Relaxed structures from a DFT study of these cases:
- an O vacancy with 2 N in place of 2 O beside it near the interface of amorphous Al2O3 on amorphous InGaZnO4
- an O vacancy near the interface of amorphous Al2O3 on amorphous InGaZnO4

They can include metastable forms and reference structures, such as a clean host or a free molecule. Learned potentials proposed many of the starting structures, and made any amorphous part.

A periodic cell (Al52Ga20In20N2O155Zn20), relaxed in r2SCAN:
269
Lattice="11 0 0 0 11 0 0 0 25.6374" pbc="T T T"
O 7.583 9.517 0.233
O 0.281 9.935 0.235
Ga 8.236 3.74 0.355
In 2.581 3.945 0.496
Zn 6.874 0.265 0.592
Zn 3.659 0.51 0.687
O 5.708 7.216 0.673
In 3.576 7.524 1.048
Ga 5.703 5.329 1.077
O 8.958 5.301 1.112
O 1.375 7.709 1.113
In 9.404 9.095 1.097
O 5.963 3.229 1.16
In 10.934 6.138 1.175
O 3.847 5.394 1.298
O 3.138 2.206 1.615
O 9.062 2.625 1.606
Zn 10.958 2.886 1.644
O 3.348 9.759 1.557
O 0.44 0.975 1.76
Zn 1.482 9.63 1.831
O 5.638 0.311 2.144
O 0.926 4.452 2.174
Ga 5.8 2.086 2.541
O 9.676 7.513 2.551
O 8.867 10.54 2.582
O 6.411 5.556 2.868
Zn 8.46 5.783 2.977
Ga 10.446 0.291 3.143
O 4.35 7.697 3.082
Ga 2.882 1.998 3.406
In 4.351 9.875 3.42
Zn 8.839 2.804 3.523
O 0.464 9.698 3.51
O 1.124 6.697 3.686
O 7.157 1.949 3.795
O 4.631 2.664 3.882
Zn 5.037 4.677 3.995
Ga 1.379 4.849 3.954
Ga 10.795 7.943 3.973
O 2.958 0.324 4.106
O 1.672 2.971 4.34
O 9.328 4.488 4.255
Zn 2.94 7.106 4.278
In 6.089 7.339 4.296
In 7.559 10.897 4.307
O 6.136 9.419 4.363
O 10.101 1.43 4.542
O 3.242 5.163 4.555
O 7.971 6.891 5.032
Zn 1.688 10.147 5.026
O 3.053 8.811 5.149
Ga 5.745 2.363 5.5
O 6.222 4.166 5.521
Zn 0.112 2.888 5.616
O 8.873 10.075 5.706
O 10.722 8.061 5.768
O 0.853 4.848 5.859
O 6.693 0.907 6.044
In 8.286 4.966 5.971
O 5.11 6.794 6.117
In 2.805 3.979 6.331
O 4.16 2.269 6.562
Zn 0.337 6.472 6.732
In 8.761 8.198 6.692
O 0.945 10.687 6.741
In 9.894 0.497 6.791
In 3.943 8.255 6.967
Zn 2.771 0.868 7.089
O 1.502 2.48 7.142
O 9.727 2.613 7.071
O 4.213 10.355 7.345
Zn 5.651 5.367 7.383
O 9.449 6.216 7.384
O 1.826 7.589 7.611
O 7.417 4.425 7.815
O 7.041 8.76 7.813
In 6.423 10.795 7.756
Ga 0.876 9.192 7.865
O 3.992 4.468 7.992
O 8.455 0.391 8.375
In 8.055 2.549 8.532
Ga 4.405 2.69 8.53
O 10.168 8.877 8.488
O 6.052 1.858 8.678
In 0.257 3.065 8.742
Zn 8.518 5.535 9.023
O 3.331 1.149 9.097
O 4.214 8.283 9.093
Ga 3.894 10.178 9.243
O 10.948 1.051 9.312
O 5.924 6.093 9.285
O 1.971 9.718 9.342
O 9.474 3.851 9.627
Zn 2.263 7.555 9.602
In 6.325 8.137 9.688
O 5.7 10.369 9.866
Zn 1.632 0.52 10.001
O 1.652 3.908 10.019
Ga 9.986 7.915 10.097
O 8.31 7.064 10.233
In 9.386 0.171 10.359
O 4.524 3.411 10.379
Ga 4.697 5.279 10.355
O 0.481 6.917 10.405
Zn 6.042 1.287 10.602
O 7.961 1.714 10.65
O 3.193 6.367 10.808
Ga 2.865 3.012 11.154
O 9.699 9.344 11.269
O 2.196 1.377 11.617
In 9.189 3.07 11.637
In 1.221 5.337 11.641
O 3.372 9.334 11.84
O 5.416 5.905 12.044
Zn 7.474 6.334 12.017
Ga 4.229 7.493 12.034
O 5.886 8.495 12.097
O 10.14 1.044 12.31
O 5.236 1.148 12.323
O 0.019 3.597 12.324
O 8.066 4.581 12.443
Zn 4.98 10.278 12.489
O 2.794 4.143 12.586
Ga 0.912 1.286 12.884
Ga 9.707 8.962 13.104
O 8.251 7.681 13.258
Ga 2.205 9.078 13.271
Zn 4.364 4.793 13.405
O 0.477 8.251 13.38
O 3.179 7.324 13.507
O 0.548 5.578 13.657
Ga 5.968 1.891 13.801
O 7.819 2.156 13.846
O 1.417 10.75 13.81
Ga 6.749 8.527 13.91
O 5.841 3.722 14.028
Al 0.007 3.972 14.108
Al 7.684 4.036 14.083
O 6.185 10.222 14.321
O 0.616 2.261 14.428
In 9.459 1.01 14.469
N 9.192 9.997 14.533
Al 0.569 6.984 14.628
O 9.377 3.934 14.846
O 7.343 5.524 15.085
O 2.909 9.184 15.105
O 5.619 7.564 15.245
O 4.029 5.634 15.306
Al 3.531 7.481 15.326
O 5.325 1.423 15.506
O 10.123 7.25 15.575
Al 1.727 10.396 15.557
O 1.875 6.706 15.736
O 3.021 3.313 15.822
Al 5.707 5.66 15.847
O 0.612 4.135 16.031
Al 8.591 6.455 15.991
Al 9.653 9 15.98
Al 6.096 10.891 16.007
Al 1.428 2.48 16.078
Al 2.412 5.009 16.054
O 2.084 0.898 16.339
O 8.043 8.154 16.333
O 0.311 9.666 16.401
O 9.986 1.718 16.492
Al 4.553 2.707 16.481
Al 9.677 3.604 16.642
O 5.59 4.093 16.848
O 5.22 9.63 16.848
Al 6.343 8.15 16.892
O 7.956 2.933 17.167
O 8.889 5.2 17.227
O 3.807 7.559 17.299
O 6.524 6.31 17.407
N 7.317 10.987 17.38
Al 8.481 1.313 17.509
Al 7.156 4.405 17.644
O 2.43 5.14 17.832
O 2.603 10.114 17.831
O 4.179 1.82 17.987
Al 4.005 9.166 17.976
O 1.449 2.536 18.065
Al 0.869 9.568 18.119
Al 2.494 0.927 18.185
Al 2.602 6.802 18.358
O 10.271 3.517 18.482
O 1.259 7.901 18.532
O 6.569 8.457 18.646
Al 1.086 4.302 18.671
O 10.159 9.14 18.681
O 0.779 0.236 18.908
Al 10.884 1.868 18.894
O 9.317 1.008 19.034
O 0.063 5.736 18.962
Al 6.739 10.235 19.018
Al 7.13 6.813 19.13
Al 9.372 5.059 19.227
O 8.863 6.847 19.329
Al 10.603 7.447 19.301
O 7.422 4.722 19.369
Al 4.77 1.669 19.639
O 4.405 9.267 19.708
Al 9.467 10.374 19.711
O 3.37 6.741 19.957
O 6.025 0.538 20.119
O 3.22 0.791 20.05
O 1.886 4.234 20.348
O 5.869 6.402 20.301
O 7.936 9.893 20.299
O 5.746 2.922 20.488
O 0.47 1.966 20.585
Al 0.9 0.219 20.812
Al 6.069 4.7 20.814
Al 4.84 7.803 20.753
O 1.793 9.654 20.799
O 9.718 4.706 20.959
O 10.965 7.473 21.037
Al 3.488 10.16 20.973
Al 2.888 5.516 21.092
O 10.295 10.552 21.202
Al 1.339 3.063 21.559
Al 6.645 1.708 21.676
O 4.312 4.673 21.709
Al 10.967 5.792 21.829
Al 1.501 8.14 21.806
O 6.078 8.575 21.781
O 3.488 8.362 21.992
Al 7.483 9.539 21.966
O 8.259 2.409 22.219
O 1.736 6.31 22.16
O 7.116 4.922 22.308
Al 8.797 4.273 22.416
O 2.713 2.479 22.539
O 1.058 0.399 22.595
O 3.92 10.961 22.595
O 6.868 0.113 22.697
O 0.447 4.044 22.669
Al 4.165 3.41 22.929
Al 10.514 10.256 22.939
O 5.633 2.431 23.045
O 8.95 9.109 22.965
O 9.697 5.964 23.099
Al 2.535 0.855 23.307
O 0.645 8.836 23.295
O 4.945 6.494 23.648
Al 4.132 8.002 23.606
Al 5.364 10.839 23.632
Al 6.511 5.831 23.722
Al 8.756 1.813 23.846
Al 9.216 7.511 23.769
O 9.995 0.575 24.187
O 9.309 3.577 24.206
O 7.538 7.191 24.238
O 5.305 9.205 24.329
Al 0.09 3.959 24.358
O 4.093 3.496 24.688
O 2.793 8.095 24.734
O 2.219 0.551 24.976
Al 5.743 2.671 24.964
Al 1.012 8.397 25.021
O 5.201 0.851 25.092
O 7.509 1.952 25.113
O 6.672 4.632 25.068
O 0.993 5.168 25.228
O 10.213 7.688 25.247
Al 6.534 8.275 25.217
O 0.595 2.585 25.344
Al 0.501 0.755 25.516

A periodic cell (Al52Ga20In20N2O155Zn20), relaxed in r2SCAN:
269
Lattice="11 0 0 0 11 0 0 0 25.6374" pbc="T T T"
Ga 8.364 3.729 0.248
O 7.59 9.475 0.239
O 0.289 9.909 0.252
In 2.591 3.942 0.499
Zn 6.959 0.236 0.74
Zn 3.554 0.529 0.676
O 5.737 7.181 0.73
Ga 5.715 5.281 1.091
O 8.991 5.309 1.103
In 3.594 7.496 1.099
In 9.426 9.085 1.06
O 5.826 3.21 1.196
In 10.962 6.129 1.17
O 1.403 7.712 1.164
O 3.856 5.368 1.344
O 3.072 2.188 1.644
O 9.09 2.649 1.596
Zn 10.995 2.881 1.622
O 3.354 9.811 1.612
O 0.409 0.958 1.739
Zn 1.476 9.652 1.845
O 0.937 4.452 2.193
O 5.826 0.277 2.393
O 9.638 7.541 2.537
O 8.776 10.611 2.458
Ga 5.798 2.114 2.596
O 6.397 5.531 2.89
Zn 8.446 5.81 2.934
Ga 10.352 0.31 3.079
O 4.288 7.686 3.115
Ga 2.829 2.011 3.435
Zn 8.842 2.889 3.478
O 0.387 9.733 3.489
In 4.268 9.872 3.505
O 1.04 6.698 3.721
O 7.16 2.098 3.846
O 4.578 2.675 3.903
Zn 4.958 4.691 3.956
Ga 1.333 4.857 3.977
Ga 10.735 7.98 3.958
In 7.358 10.918 4.136
O 2.906 0.358 4.175
O 9.352 4.547 4.255
Zn 2.853 7.114 4.279
In 6.021 7.311 4.306
O 1.641 2.996 4.384
O 10.107 1.478 4.484
O 6.012 9.379 4.494
O 3.191 5.184 4.591
O 7.927 6.907 4.982
Zn 1.581 10.197 5.022
O 2.93 8.834 5.127
Ga 5.68 2.426 5.512
O 6.122 4.236 5.542
O 8.774 10.074 5.452
Zn 0.105 2.956 5.643
O 10.667 8.134 5.758
O 6.537 0.89 5.944
O 0.834 4.889 5.909
In 8.245 5.003 5.927
O 5.039 6.809 6.143
In 2.779 4.037 6.397
In 9.765 0.552 6.463
O 4.121 2.332 6.627
In 8.678 8.254 6.569
Zn 0.264 6.523 6.71
O 0.817 10.753 6.725
In 3.846 8.29 6.925
O 9.71 2.635 7.028
Zn 2.718 0.895 7.119
O 1.485 2.521 7.191
O 9.381 6.295 7.346
Zn 5.607 5.351 7.366
O 4.095 10.373 7.367
O 1.718 7.649 7.591
O 6.994 8.804 7.702
In 6.265 10.81 7.654
O 7.407 4.441 7.76
Ga 0.783 9.259 7.845
O 8.363 0.435 8.086
O 3.946 4.496 8.115
In 8.04 2.572 8.459
O 10.05 9.004 8.484
Ga 4.339 2.664 8.6
O 6.037 1.903 8.682
In 0.2 3.082 8.753
Zn 8.491 5.566 8.977
O 4.153 8.257 9.016
O 3.281 1.118 9.131
O 5.901 6.008 9.3
O 1.884 9.718 9.345
Ga 3.838 10.136 9.337
O 10.902 1.163 9.498
In 6.283 8.08 9.511
O 9.394 3.881 9.6
Zn 2.2 7.569 9.559
O 5.708 10.362 9.777
In 9.313 10.95 9.869
Zn 1.582 0.511 10.035
O 1.558 3.955 10.052
Ga 9.951 7.912 10.064
Ga 4.532 5.225 10.239
O 8.299 7.084 10.192
O 0.428 6.909 10.341
O 4.398 3.359 10.434
Zn 6.114 1.249 10.539
O 8.104 1.573 10.57
O 3.107 6.391 10.785
O 9.959 9.458 11.102
Ga 2.729 3.052 11.214
O 2.098 1.399 11.646
In 9.041 3.123 11.601
In 1.088 5.377 11.635
O 6.054 8.152 11.636
O 3.598 9.379 11.64
Zn 7.144 6.338 11.836
Ga 4.304 7.411 11.936
O 5.231 5.712 12.019
Zn 5.496 9.992 12.224
O 5.43 0.954 12.254
O 10.851 3.618 12.346
O 8.045 4.748 12.425
O 2.646 4.198 12.644
Ga 10.247 9.567 12.933
O 10.37 0.43 13.091
Ga 1.082 1.211 13.113
Ga 2.527 9.23 13.169
O 0.732 8.528 13.444
Zn 4.314 4.669 13.469
O 3.429 7.617 13.53
O 7.927 2.179 13.639
O 0.368 5.785 13.632
O 8.767 8.848 13.61
Ga 6.066 1.813 13.719
O 1.947 10.819 13.934
O 5.893 3.643 14.002
Al 0.058 4.081 14.111
Al 7.712 4.09 14.051
O 6.155 10.137 14.154
O 0.808 2.43 14.396
Al 0.568 7.186 14.675
Ga 7.776 9.67 14.849
In 9.536 1.377 14.878
O 9.43 3.759 14.867
O 7.463 5.619 15.011
O 3.52 9.495 15.223
O 5.13 1.319 15.308
O 4.106 5.656 15.271
Al 3.78 7.538 15.351
Al 5.008 10.528 15.421
O 5.61 7.537 15.486
O 2.019 6.908 15.628
Al 2.073 10.476 15.709
O 3.063 3.442 15.786
O 10.197 7.43 15.796
Al 5.82 5.746 15.853
O 0.703 4.356 15.951
Al 2.459 5.136 16.033
Al 1.451 2.582 16.13
Al 8.62 6.546 16.064
N 8.727 10.8 16.075
O 2.303 1.052 16.349
Al 4.602 2.762 16.345
O 8.05 8.297 16.313
O 0.573 9.724 16.344
O 10.698 1.999 16.627
Al 9.801 9.178 16.567
Al 9.858 3.629 16.72
O 5.796 4.082 16.706
O 5.496 9.736 16.893
Al 6.388 8.153 16.992
O 8.16 2.721 17.08
O 8.956 5.151 17.162
O 6.732 6.329 17.414
O 3.909 7.678 17.414
Al 8.029 0.985 17.603
Al 7.33 4.242 17.593
O 2.808 10.199 17.719
O 2.476 5.274 17.816
O 4.294 2.056 17.907
Al 4.22 9.289 18.024
O 1.609 2.66 18.106
Al 1.097 9.649 18.082
Al 2.71 1.142 18.194
Al 2.709 6.889 18.428
O 10.139 9.144 18.436
N 6.575 0.542 18.532
O 10.35 3.568 18.541
Al 10.933 1.83 18.639
O 1.353 8.005 18.594
Al 1.206 4.34 18.721
O 6.717 8.45 18.746
O 0.944 0.241 18.843
O 9.403 0.84 18.765
O 0.156 5.769 18.969
Al 7.225 6.753 19.156
Al 5.257 1.532 19.349
O 7.533 4.694 19.318
Al 9.475 5.049 19.277
O 8.97 6.851 19.328
Al 10.712 7.452 19.302
Al 6.476 10.088 19.642
Al 9.467 10.344 19.666
O 4.63 9.336 19.767
O 3.474 0.908 19.867
O 3.462 6.746 20.012
O 1.938 4.259 20.391
O 5.971 6.365 20.356
O 0.5 1.932 20.459
O 5.962 2.854 20.453
O 8.018 10.006 20.529
Al 1.004 0.209 20.737
Al 6.169 4.631 20.817
Al 4.91 7.768 20.844
O 5.684 0.348 20.938
O 2.145 9.805 20.878
O 9.772 4.709 20.999
O 0.14 7.523 21.015
Al 3.854 10.54 20.974
Al 2.975 5.497 21.148
O 10.483 10.345 21.057
Al 1.333 3.009 21.51
Al 6.584 1.731 21.749
O 4.402 4.598 21.717
O 6.206 8.634 21.75
Al 0.065 5.806 21.849
Al 1.714 8.189 21.806
O 3.612 8.198 22.071
O 1.817 6.292 22.204
Al 7.607 9.534 22.171
O 8.252 2.297 22.264
O 7.202 4.84 22.331
Al 8.88 4.142 22.449
O 2.721 2.428 22.511
O 1.003 0.465 22.551
O 0.475 3.986 22.658
O 3.92 10.938 22.789
Al 4.166 3.342 22.939
Al 10.631 10.206 22.869
O 9.106 9.049 23.001
O 7.131 0.071 23.136
O 5.63 2.354 23.14
O 9.825 5.982 23.11
Al 2.486 0.828 23.32
O 0.812 8.866 23.298
Al 6.605 5.752 23.745
O 5.052 6.443 23.717
Al 4.181 7.92 23.687
Al 8.474 1.36 23.791
Al 9.295 7.459 23.806
Al 5.402 10.83 23.78
O 9.968 0.454 24.172
O 9.316 3.642 24.212
Al 0.092 3.931 24.34
O 7.608 7.148 24.259
O 5.352 9.146 24.355
O 4.079 3.454 24.7
O 2.848 8.041 24.806
O 2.147 0.518 24.977
Al 1.068 8.39 25.035
Al 5.734 2.639 25.053
O 6.702 4.576 25.119
O 7.513 1.921 25.193
O 1.018 5.127 25.235
Al 6.566 8.206 25.245
O 5.217 0.809 25.265
O 0.567 2.554 25.334
O 10.296 7.662 25.259
Al 0.427 0.734 25.489

A periodic cell (Al52Ga20In20N2O155Zn20, charge +1, net moment 1 μB), relaxed in r2SCAN:
269
Lattice="11 0 0 0 11 0 0 0 25.6374" pbc="T T T"
O 7.574 9.486 0.212
O 0.268 9.919 0.246
Ga 8.28 3.761 0.322
In 2.556 3.941 0.509
O 5.674 7.183 0.628
Zn 6.953 0.258 0.687
Zn 3.539 0.533 0.668
Ga 5.677 5.301 1.072
O 8.95 5.339 1.091
In 3.55 7.505 1.091
O 1.372 7.724 1.136
In 9.406 9.089 1.057
O 5.857 3.226 1.173
In 10.938 6.141 1.17
O 3.824 5.38 1.316
O 3.077 2.188 1.637
O 9.065 2.663 1.608
O 3.334 9.809 1.587
O 0.393 0.968 1.747
Zn 10.969 2.889 1.651
Zn 1.458 9.646 1.853
O 0.917 4.468 2.181
O 5.821 0.28 2.344
O 9.649 7.543 2.526
O 8.785 10.603 2.459
Ga 5.787 2.11 2.568
O 6.371 5.554 2.852
Zn 8.43 5.823 2.955
Ga 10.361 0.291 3.1
O 4.267 7.695 3.093
Ga 2.834 2.003 3.435
Zn 8.84 2.865 3.513
O 0.401 9.726 3.511
In 4.254 9.872 3.488
O 1.051 6.708 3.713
O 7.143 2.081 3.833
O 4.584 2.667 3.884
Zn 4.97 4.679 3.958
Ga 1.321 4.866 3.98
Ga 10.736 7.975 3.968
In 7.363 10.91 4.133
O 2.88 0.34 4.16
O 9.353 4.543 4.241
O 1.627 2.999 4.349
Zn 2.863 7.111 4.306
In 6 7.31 4.288
O 10.092 1.456 4.497
O 6.009 9.379 4.457
O 3.194 5.177 4.566
O 7.917 6.883 4.934
Zn 1.584 10.178 5.084
O 2.952 8.83 5.155
O 8.771 10.05 5.45
Ga 5.738 2.409 5.488
O 6.161 4.229 5.51
Zn 0.132 2.91 5.64
O 10.642 8.106 5.768
O 0.841 4.884 5.919
In 8.267 4.992 5.934
O 6.61 0.883 5.968
O 5.051 6.816 6.131
In 2.799 4.014 6.366
In 9.761 0.507 6.502
In 8.637 8.218 6.523
O 4.173 2.311 6.579
Zn 0.268 6.524 6.746
O 0.788 10.7 6.777
O 9.752 2.597 7.033
In 3.877 8.298 6.954
Zn 2.8 0.89 7.141
O 1.522 2.472 7.151
Zn 5.627 5.351 7.35
O 9.355 6.319 7.357
O 4.138 10.374 7.415
O 1.709 7.662 7.655
O 7.032 8.795 7.739
In 6.323 10.817 7.701
O 7.434 4.41 7.753
O 3.979 4.486 8.034
Ga 0.798 9.274 7.986
O 8.43 0.405 8.173
In 8.103 2.554 8.469
Ga 4.424 2.705 8.539
O 6.097 1.897 8.663
In 0.256 3.06 8.725
O 10.132 9.079 8.788
Zn 8.451 5.589 9.004
O 4.216 8.237 9.033
O 3.349 1.206 9.127
O 5.991 6.007 9.269
O 1.958 9.769 9.398
Ga 3.889 10.108 9.398
O 10.936 1.185 9.587
O 9.467 3.91 9.556
Zn 2.298 7.527 9.585
In 6.377 8.057 9.571
O 5.746 10.386 9.821
Zn 1.662 0.588 10.014
O 1.656 3.928 9.997
In 9.378 10.933 10.016
O 8.355 7.03 10.318
Ga 9.978 7.92 10.31
O 4.575 3.395 10.405
Ga 4.763 5.249 10.379
O 0.528 6.98 10.469
Zn 6.143 1.329 10.551
O 8.136 1.605 10.611
O 3.25 6.369 10.82
Ga 2.889 3.043 11.115
O 9.605 9.394 11.443
In 9.139 3.172 11.53
O 2.31 1.398 11.633
In 1.218 5.333 11.589
O 3.609 9.412 11.552
O 6.085 8.229 11.671
Ga 4.394 7.421 11.985
O 5.385 5.773 12.136
Zn 5.501 10.044 12.114
Zn 7.391 6.468 12.248
O 5.448 0.951 12.26
O 10.949 3.598 12.303
O 7.991 4.576 12.476
O 2.754 4.147 12.579
O 10.476 0.628 12.767
Ga 1.178 1.327 13.009
Ga 2.487 9.266 13.011
Ga 10.32 9.777 13.137
O 0.732 8.534 13.345
Zn 4.379 4.623 13.451
O 3.436 7.723 13.517
O 0.515 5.728 13.576
Ga 6.05 1.692 13.787
O 8.253 7.364 13.797
O 7.883 2.047 13.924
O 1.914 10.813 13.87
O 5.822 3.499 14.031
Al 7.644 3.929 14.092
Al 0.056 4.072 14.063
O 6.263 10.041 14.127
O 0.787 2.412 14.388
Ga 7.738 8.997 14.438
Al 0.669 7.163 14.539
In 9.61 1.217 14.756
O 9.425 3.856 14.809
N 9.337 10.046 14.78
O 7.28 5.355 15.161
O 4.062 5.678 15.216
Al 3.763 7.579 15.336
O 3.581 9.529 15.291
O 5.126 1.222 15.38
Al 5.123 10.436 15.409
Al 8.639 6.534 15.537
O 5.62 7.561 15.509
O 2.028 6.922 15.608
O 10.284 7.331 15.613
Al 2.101 10.48 15.628
O 3.035 3.423 15.791
Al 5.691 5.744 15.915
O 0.675 4.335 15.95
Al 2.443 5.135 16.001
Al 1.409 2.582 16.102
O 2.212 1.036 16.335
O 8.108 8.249 16.29
Al 9.939 8.976 16.279
O 0.665 9.647 16.291
Al 4.567 2.73 16.362
O 10.534 1.975 16.562
Al 9.821 3.729 16.632
O 5.646 4.093 16.8
O 8.947 5.291 17.039
Al 6.473 8.142 17.016
O 5.592 9.775 16.963
O 8.033 2.889 17.144
O 3.865 7.698 17.374
Al 7.276 4.524 17.467
O 6.562 6.321 17.497
O 2.459 5.28 17.788
O 2.797 10.24 17.778
O 4.242 1.966 17.93
Al 4.203 9.299 17.96
Al 1.073 9.65 18.036
O 1.539 2.658 18.058
Al 2.624 1.103 18.166
Al 7.845 1.552 18.187
O 10.113 9.177 18.31
Al 2.676 6.903 18.393
O 10.293 3.598 18.465
N 6.442 0.513 18.649
Al 10.896 1.874 18.605
O 1.327 8.02 18.59
Al 1.167 4.364 18.666
O 0.841 0.251 18.782
O 9.316 0.926 18.81
O 6.744 8.448 18.773
O 0.132 5.795 18.907
Al 9.45 5.099 19.212
Al 7.212 6.746 19.189
O 7.534 4.739 19.274
Al 10.682 7.471 19.267
O 8.953 6.889 19.361
Al 5.033 1.549 19.497
Al 9.46 10.328 19.591
O 4.548 9.328 19.715
Al 6.373 9.902 19.831
O 3.3 0.924 19.935
O 3.441 6.738 19.981
O 0.441 1.952 20.412
O 6.034 2.803 20.429
O 1.88 4.261 20.351
O 5.954 6.362 20.391
O 8 10.196 20.501
Al 0.971 0.229 20.683
Al 6.168 4.611 20.794
Al 4.851 7.738 20.8
O 2.057 9.777 20.83
O 5.579 0.38 20.887
O 9.779 4.73 20.934
O 0.105 7.518 20.994
O 10.458 10.346 21.004
Al 3.738 10.473 20.976
Al 2.949 5.474 21.099
Al 1.28 3.013 21.483
O 6.226 8.774 21.474
O 4.376 4.544 21.63
Al 6.604 1.659 21.842
Al 0.043 5.815 21.81
Al 1.661 8.197 21.778
O 3.603 8.273 22.027
Al 7.604 9.632 22.146
O 8.276 2.338 22.245
O 1.808 6.297 22.166
O 7.2 4.847 22.3
Al 8.893 4.212 22.396
O 0.981 0.497 22.49
O 2.671 2.473 22.509
O 0.409 3.983 22.64
Al 10.608 10.252 22.837
O 3.86 10.953 22.762
Al 4.131 3.369 22.934
O 6.977 0.103 23.011
O 9.076 9.091 22.973
O 5.605 2.407 23.124
O 9.77 5.961 23.078
Al 2.444 0.865 23.3
O 0.775 8.891 23.271
O 5.021 6.446 23.536
Al 6.575 5.765 23.699
Al 4.133 7.91 23.654
Al 9.267 7.477 23.766
Al 5.341 10.834 23.755
Al 8.718 1.742 23.879
O 10.005 0.538 24.168
O 9.309 3.556 24.209
O 7.566 7.181 24.183
Al 0.096 3.937 24.343
O 5.346 9.129 24.255
O 4.051 3.478 24.695
O 2.812 8.036 24.772
O 2.129 0.529 24.955
Al 5.711 2.651 25.026
Al 1.033 8.406 25.016
O 6.677 4.614 25.087
O 5.191 0.82 25.233
O 7.501 1.957 25.173
O 0.989 5.155 25.217
O 10.262 7.673 25.22
Al 6.55 8.232 25.206
O 0.576 2.577 25.351
Al 0.431 0.744 25.513
